Relaxed surfaces of CdZrSc2Os2 (P-3m1)

Miller indices refer to the conventional cell with roughly a = 4.7 Å, c = 5.8 Å. A slab's termination, or an adsorbate's site, needn't be the most stable one. Unless it was free, the lattice is the bulk crystal's, which may come from another functional.

A (0001) slab with CdSc2Zr beyond the crystal's formula (4 Cd, 6 Os, 8 Sc and 4 Zr atoms), relaxed in r2SCAN:
22
Lattice="4.6232 0 0 0 8.0076 0 0 0 24.5762" pbc="T T F"
Sc 0 3.097 7.421
Sc 2.312 6.367 7.456
Cd 2.312 1.342 8.086
Os 0 5.357 8.556
Zr 0 7.911 9.316
Zr 2.312 4.052 9.376
Os 0 2.642 10.216
Os 2.312 6.698 10.287
Sc 2.312 1.33 11.189
Sc 0 5.337 11.262
Cd 0 0 12.288
Cd 2.312 4.004 12.288
Sc 0 2.67 13.314
Sc 2.312 6.678 13.387
Os 2.312 1.31 14.289
Os 0 5.366 14.361
Zr 2.312 3.956 15.2
Zr 0 0.097 15.26
Os 0 2.651 16.02
Cd 2.312 6.665 16.49
Sc 2.312 1.641 17.12
Sc 0 4.91 17.156

A (0001) slab with CdSc2 beyond the crystal's formula (3 Cd, 4 Os, 6 Sc and 2 Zr atoms), relaxed in r2SCAN:
15
Lattice="4.6232 0 0 -2.3116 4.0038 0 0 0 28.9118" pbc="T T F"
Sc 2.312 1.335 7.687
Cd 0 0 8.534
Sc 0 2.669 9.73
Os 2.312 1.335 10.447
Zr 0 0 11.533
Os 0 2.669 12.454
Sc 2.312 1.335 13.371
Cd 0 0 14.456
Sc 0 2.669 15.541
Os 2.312 1.335 16.458
Zr 0 0 17.379
Os 0 2.669 18.464
Sc 2.312 1.335 19.182
Cd 0 0 20.378
Sc 0 2.669 21.225

A (0001) slab with Cd2Sc2 beyond the crystal's formula (6 Cd, 8 Os, 10 Sc and 4 Zr atoms), relaxed in r2SCAN:
28
Lattice="4.6232 0 0 0 8.0076 0 0 0 28.9118" pbc="T T F"
Sc 2.312 1.042 8.018
Cd 0 6.576 8.001
Cd 2.312 4.131 8.329
Sc 0 2.699 9.727
Sc 2.312 6.651 9.859
Os 2.312 1.342 10.552
Os 0 5.323 10.644
Zr 0 0.011 11.451
Zr 2.312 4.013 11.519
Os 0 2.657 12.466
Os 2.312 6.672 12.532
Sc 2.312 1.332 13.386
Sc 0 5.345 13.396
Cd 0 0 14.456
Cd 2.312 4.004 14.456
Sc 0 2.663 15.516
Sc 2.312 6.676 15.526
Os 2.312 1.336 16.379
Os 0 5.35 16.446
Zr 2.312 3.995 17.392
Zr 0 7.997 17.461
Os 0 2.684 18.268
Os 2.312 6.666 18.36
Sc 2.312 1.357 19.053
Sc 0 5.308 19.185
Cd 2.312 3.877 20.583
Cd 0 1.431 20.911
Sc 2.312 6.965 20.894

A (0001) slab with Sc4 beyond the crystal's formula (4 Cd, 8 Os, 12 Sc and 4 Zr atoms), relaxed in r2SCAN:
28
Lattice="4.6232 0 0 0 8.0076 0 0 0 28.9118" pbc="T T F"
Sc 2.312 1.911 7.983
Sc 0 5.063 8.049
Cd 0 0.052 8.345
Sc 2.312 6.68 9.724
Sc 0 2.665 9.871
Os 2.312 1.337 10.555
Os 0 5.353 10.58
Zr 2.312 4.01 11.438
Zr 0 7.995 11.527
Os 0 2.662 12.53
Os 2.312 6.677 12.47
Sc 2.312 1.34 13.395
Sc 0 5.331 13.398
Cd 0 0 14.456
Cd 2.312 4.004 14.456
Sc 0 2.677 15.513
Sc 2.312 6.668 15.516
Os 2.312 1.331 16.442
Os 0 5.345 16.382
Zr 0 0.013 17.385
Zr 2.312 3.998 17.474
Os 0 2.655 18.332
Os 2.312 6.67 18.357
Sc 0 5.342 19.041
Sc 2.312 1.327 19.188
Cd 0 7.956 20.567
Sc 0 2.945 20.863
Sc 2.312 6.097 20.929

A (0001) slab with Cd4Sc2 beyond the crystal's formula (8 Cd, 8 Os, 10 Sc and 4 Zr atoms), relaxed in r2SCAN:
30
Lattice="4.6232 0 0 0 8.0076 0 0 0 28.9118" pbc="T T F"
Sc 2.312 1.301 7.661
Cd 0 5.368 7.706
Cd 2.312 4.019 8.436
Cd 0 0 8.57
Sc 0 2.712 9.68
Sc 2.312 6.629 9.748
Os 2.312 1.311 10.383
Os 0 5.354 10.616
Zr 0 0.002 11.54
Zr 2.312 4.007 11.535
Os 0 2.664 12.421
Os 2.312 6.682 12.479
Sc 2.312 1.339 13.354
Sc 0 5.334 13.385
Cd 0 0 14.456
Cd 2.312 4.004 14.456
Sc 0 2.674 15.527
Sc 2.312 6.668 15.558
Os 2.312 1.325 16.433
Os 0 5.343 16.491
Zr 2.312 4.001 17.377
Zr 0 8.005 17.372
Os 0 2.653 18.296
Os 2.312 6.697 18.529
Sc 2.312 1.379 19.164
Sc 0 5.296 19.231
Cd 0 0 20.342
Cd 2.312 3.989 20.475
Cd 0 2.64 21.206
Sc 2.312 6.706 21.25

A (0001) slab with Cd3 beyond the crystal's formula (5 Cd, 4 Os, 4 Sc and 2 Zr atoms), relaxed in r2SCAN:
15
Lattice="4.6232 0 0 -2.3116 4.0038 0 0 0 28.9118" pbc="T T F"
Cd 2.312 1.335 7.683
Cd 0 0 8.464
Sc 0 2.669 9.702
Os 2.312 1.335 10.572
Zr 0 0 11.532
Os 0 2.669 12.457
Sc 2.312 1.335 13.365
Cd 0 0 14.456
Sc 0 2.669 15.547
Os 2.312 1.335 16.455
Zr 0 0 17.379
Os 0 2.669 18.34
Sc 2.312 1.335 19.209
Cd 0 0 20.447
Cd 0 2.669 21.229

A (0001) slab with Cd3Sc2 beyond the crystal's formula (4 Cd, 2 Os, 4 Sc and 1 Zr atoms), relaxed in r2SCAN:
11
Lattice="4.6232 0 0 -2.3116 4.0038 0 0 0 24.8049" pbc="T T F"
Cd 0 2.669 7.254
Sc 2.312 1.335 8.549
Cd 0 0 9.444
Sc 0 2.669 10.613
Os 2.312 1.335 11.378
Zr 0 0 12.402
Os 0 2.669 13.427
Sc 2.312 1.335 14.192
Cd 0 0 15.361
Sc 0 2.669 16.256
Cd 2.312 1.335 17.551

A (0001) slab (6 Cd, 12 Os, 12 Sc and 6 Zr atoms), relaxed in r2SCAN:
36
Lattice="4.6232 0 0 0 8.0076 0 0 0 32.616" pbc="T T F"
Cd 0 0.065 7.568
Sc 0 2.85 8.611
Sc 2.312 6.516 8.663
Os 2.312 1.33 9.492
Os 0 5.344 9.625
Zr 0 0.021 10.403
Zr 2.312 3.976 10.403
Os 0 2.67 11.38
Os 2.312 6.673 11.413
Sc 2.312 1.328 12.25
Sc 0 5.341 12.313
Cd 0 0.025 13.368
Cd 2.312 3.979 13.358
Sc 0 2.674 14.472
Sc 2.312 6.668 14.455
Os 2.312 1.336 15.332
Os 0 5.337 15.345
Zr 2.312 4.007 16.308
Zr 0 8.005 16.308
Os 0 2.668 17.284
Os 2.312 6.675 17.271
Sc 2.312 1.33 18.144
Sc 0 5.344 18.161
Cd 2.312 3.979 19.248
Cd 0 0.025 19.258
Sc 2.312 6.67 20.303
Sc 0 2.676 20.366
Os 2.312 1.334 21.236
Os 0 5.339 21.203
Zr 0 0.028 22.213
Zr 2.312 3.983 22.214
Os 2.312 6.667 22.991
Os 0 2.673 23.124
Sc 2.312 1.154 24.005
Sc 0 5.495 23.953
Cd 2.312 3.939 25.048

A (0001) slab with Os2Zr3 beyond the crystal's formula (1 Cd, 4 Os, 2 Sc and 4 Zr atoms), relaxed in r2SCAN:
11
Lattice="4.6232 0 0 -2.3116 4.0038 0 0 0 24.5762" pbc="T T F"
Zr 0 2.669 7.617
Os 2.312 1.335 8.516
Zr 0 0 9.322
Os 0 2.669 10.279
Sc 2.312 1.335 11.209
Cd 0 0 12.288
Sc 0 2.669 13.367
Os 2.312 1.335 14.297
Zr 0 0 15.254
Os 0 2.669 16.061
Zr 2.312 1.335 16.959
